Relaxed structures from a DFT study of the aqueous cleavage of the Ge-N bond of Ge(OH)3-NH2 (a cluster model of the oxidised surface of a nitride of Ge) by OH⁻; 3 further explicit waters

They can include metastable forms and fragments. Learned potentials proposed many of the starting structures.

The reactants' complex (1 Ge, 12 H, 1 N and 7 O atoms, charge -1, singlet), relaxed in B3LYP-D4 in a continuum of water:
21
pbc="F F F"
O 0.717 1.212 0.622
Ge -0.412 1.367 -0.677
O -0.704 3.09 -1.163
O 0.141 0.609 -2.217
N -2.063 0.611 -0.305
O -1.222 -1.972 0.471
O 0.908 -1.95 -1.353
O 2.727 -0.398 0.066
O 0.208 -0.607 2.455
H -2.716 0.709 -1.086
H 0.126 3.584 -1.247
H 0.411 -0.324 -2.041
H -2.503 1.025 0.52
H -1.636 -1.133 0.134
H -0.73 -1.649 1.26
H 1.622 -1.52 -0.825
H 0.159 -2.041 -0.715
H 3.004 -0.767 0.917
H 1.984 0.25 0.289
H 0.367 0.13 1.781
H -0.388 -0.226 3.116

The products' complex (1 Ge, 12 H, 1 N and 7 O atoms, charge -1, singlet), relaxed in B3LYP-D4 in a continuum of water:
21
pbc="F F F"
O -2.316 -0.456 1.163
Ge -1.443 -1.031 -0.298
O -2.682 -2.181 -0.923
O -0.067 -2.06 0.209
N 2.08 -0.445 0.74
O -0.987 0.222 -1.395
O -0.679 1.493 2.281
O 1.21 -0.273 -2.793
O 0.044 2.308 -0.208
H -1.788 0.241 1.622
H -2.431 -2.54 -1.789
H 0.743 -1.489 0.405
H -0.341 1.499 -0.688
H 2.25 0.168 -0.06
H 2.964 -0.919 0.943
H 1.88 0.163 1.538
H -1.15 2.217 2.72
H 0.376 -0.115 -2.253
H 1.711 -0.923 -2.278
H 1.001 2.252 -0.346
H -0.375 1.869 1.412

An intermediate (1 Ge, 12 H, 1 N and 7 O atoms, charge -1, singlet), relaxed in B3LYP-D4 in a continuum of water:
21
pbc="F F F"
O 1.589 -0.921 1.046
Ge 0.194 -1.271 -0.225
O 0.529 -3.067 -0.048
O -1.069 -0.597 0.944
N 1.056 -0.136 -1.423
O -2.38 1.602 0.034
O 1.547 1.75 1.687
O -1.187 -1.552 -1.497
O 0.211 2.444 -0.737
H 1.511 -1.5 1.818
H -0.062 -3.555 -0.641
H -0.628 -0.318 1.761
H 2.07 -0.145 -1.316
H 0.825 -0.34 -2.396
H -2.745 2.056 0.807
H 1.586 0.777 1.507
H 1.082 2.106 0.899
H -1.967 -1.944 -1.079
H -1.956 0.779 0.395
H -0.726 2.286 -0.489
H 0.521 1.546 -1.046

An intermediate (1 Ge, 12 H, 1 N and 7 O atoms, charge -1, singlet), relaxed in B3LYP-D4 in a continuum of water:
21
pbc="F F F"
O 0.357 -1.404 1.1
Ge -0.348 -1.059 -0.53
O -1.728 -2.078 -1.147
O 0.692 -0.154 -1.701
N 0.792 -2.732 -1.138
O -0.244 2.427 1.07
O -1.506 0.299 -0.064
O -0.065 0.643 2.923
O 0.52 2.596 -1.388
H 0.153 -0.687 1.75
H -2.553 -1.584 -1.022
H 0.575 0.824 -1.617
H 0.508 -3.582 -0.644
H 1.787 -2.587 -0.951
H 0.691 -2.914 -2.14
H -1.054 1.083 0.351
H -0.861 3.135 1.302
H 0.753 0.802 3.416
H -0.12 1.402 2.234
H 0.241 2.593 -0.401
H 1.411 2.976 -1.404

An intermediate (1 Ge, 12 H, 1 N and 7 O atoms, charge -1, singlet), relaxed in B3LYP-D4 in a continuum of water:
21
pbc="F F F"
O 0.314 -0.637 -0.308
Ge 0.235 1.086 0.018
O -0.221 2.284 -1.285
O 2.071 1.498 -0.129
N -1.885 0.923 0.245
O 0.146 1.712 1.735
O -1.414 -1.605 -2.041
O -0.712 -2.122 1.617
O 2.753 -1.432 -0.729
H 1.786 -1.169 -0.554
H 0.596 2.628 -1.677
H 2.56 0.677 -0.308
H -2.339 1.813 0.469
H -2.112 0.262 0.992
H -2.309 0.565 -0.614
H -2.086 -2.048 -1.502
H -0.761 -1.224 -1.372
H -0.398 -1.739 2.449
H 1.045 1.946 2.014
H -0.311 -1.536 0.901
H 3.041 -1.88 0.079
